Relaxed structures: In0.25Ga0.75Sb/In0.4375Al0.5625As0.125Sb0.875 on In0.125Al0.875Sb(001)

Each layer is strained to the substrate's lattice, and an alloy is one quasirandom cell.

Bulk In0.4375Al0.5625As0.125Sb0.875, strained in its (001) plane (9 Al, 2 As, 7 In and 14 Sb atoms), relaxed in r2SCAN+rVV10:
32
Lattice="8.7823 0 0 0 8.7823 0 0 0 12.6138" pbc="T T T"
In 4.427 0.072 0.652
Al 4.323 4.318 0.741
In 8.751 8.751 0.738
Al 0.091 4.407 0.829
As 2.234 4.372 2.148
Sb 6.565 4.464 2.249
Sb 2.222 0.015 2.336
Sb 6.563 8.7 2.44
In 2.234 6.444 3.846
In 2.219 2.338 3.869
Al 6.554 6.523 3.936
In 6.568 2.248 3.959
Sb 8.712 6.477 5.487
Sb 0.025 2.301 5.587
Sb 4.466 6.561 5.569
Sb 4.369 2.212 5.667
Al 4.414 4.416 7.135
Al 4.41 8.752 7.129
In 8.761 8.765 7.145
Al 8.747 4.408 7.156
Sb 2.202 4.474 8.601
Sb 6.565 4.375 8.703
Sb 2.29 8.712 8.723
Sb 6.485 0.029 8.83
Al 2.211 6.548 10.234
In 2.294 2.247 10.31
Al 6.57 6.537 10.255
Al 6.463 2.267 10.355
Sb 0.016 6.472 11.742
Sb 8.699 2.298 11.831
Sb 4.377 6.471 11.766
As 4.471 2.328 11.852

A superlattice of the two layers (12 Al, 3 As, 17 Ga, 19 In and 45 Sb atoms), relaxed in r2SCAN:
96
Lattice="8.7823 0 0 0 8.7823 0 0 0 37.5805" pbc="T T T"
In 8.764 8.745 0.724
Ga 8.732 4.419 0.824
Ga 4.433 8.761 0.767
Ga 4.442 4.396 0.856
Sb 2.187 4.417 2.234
Sb 2.288 8.754 2.271
Sb 6.522 0.002 2.415
Sb 6.595 4.387 2.42
In 2.203 2.206 3.915
Ga 6.579 2.194 3.949
Ga 6.576 6.588 3.915
In 2.208 6.574 3.971
Sb 4.471 2.2 5.547
Sb 8.703 2.188 5.537
Sb 4.507 6.582 5.536
Sb 8.67 6.593 5.519
Ga 4.441 4.402 7.022
Ga 8.731 4.403 7.026
Ga 4.442 8.771 7.03
Ga 8.734 8.769 7.033
Sb 2.21 4.472 8.455
Sb 2.199 8.697 8.465
Sb 6.586 0.004 8.593
Sb 6.572 4.388 8.579
In 2.22 2.196 10.08
Ga 6.571 2.203 10.076
Ga 2.22 6.58 10.06
Ga 6.574 6.581 10.069
Sb 8.774 6.526 11.53
Sb 8.679 2.264 11.621
Sb 4.415 6.601 11.614
Sb 4.504 2.174 11.7
Ga 4.439 4.407 13.125
Ga 8.727 4.418 13.115
Ga 4.473 8.76 13.204
In 8.72 8.761 13.21
Sb 2.189 4.384 14.51
Sb 2.298 0.012 14.674
Sb 6.584 4.42 14.705
Sb 6.505 8.765 14.925
In 2.204 2.254 16.302
Ga 6.564 2.284 16.309
In 2.207 6.534 16.263
Ga 6.564 6.507 16.349
Sb 4.473 2.33 17.925
Sb 8.689 2.311 17.894
Sb 4.446 6.458 17.909
Sb 8.716 6.471 17.877
In 4.446 8.778 19.441
In 8.721 8.772 19.437
Al 0.065 4.403 19.544
Al 4.315 4.405 19.569
As 2.192 4.402 20.897
Sb 2.189 0.006 21.049
Sb 6.578 4.473 21.02
Sb 6.586 8.702 21.207
In 2.211 2.333 22.58
In 2.196 6.464 22.599
In 6.564 2.253 22.711
Al 6.576 6.529 22.695
Sb 0.03 2.305 24.316
Sb 8.705 6.48 24.258
Sb 4.458 6.563 24.284
Sb 4.352 2.212 24.387
Al 4.407 4.417 25.848
Al 4.405 8.751 25.841
Al 8.748 4.399 25.892
In 8.76 8.778 25.877
Sb 2.205 4.473 27.319
Sb 6.557 4.37 27.414
Sb 2.294 8.712 27.432
Sb 6.479 0.031 27.536
Al 2.212 6.552 28.935
In 2.291 2.242 29.012
Al 6.568 6.538 28.951
Al 6.458 2.262 29.057
Sb 0.015 6.474 30.427
As 4.468 2.318 30.542
Sb 8.696 2.289 30.524
Sb 4.376 6.475 30.453
In 4.424 0.069 31.958
Al 4.32 4.313 32.016
In 8.756 8.743 32.047
Al 0.098 4.406 32.112
As 2.242 4.367 33.418
Sb 6.561 4.468 33.501
Sb 2.225 0.016 33.647
Sb 6.561 8.689 33.736
In 2.261 6.424 35.124
In 6.574 2.264 35.205
In 2.232 2.355 35.16
Al 6.545 6.499 35.207
Sb 8.717 6.442 36.713
Sb 0.013 2.327 36.837
Sb 4.403 2.231 36.927
Sb 4.479 6.531 36.863
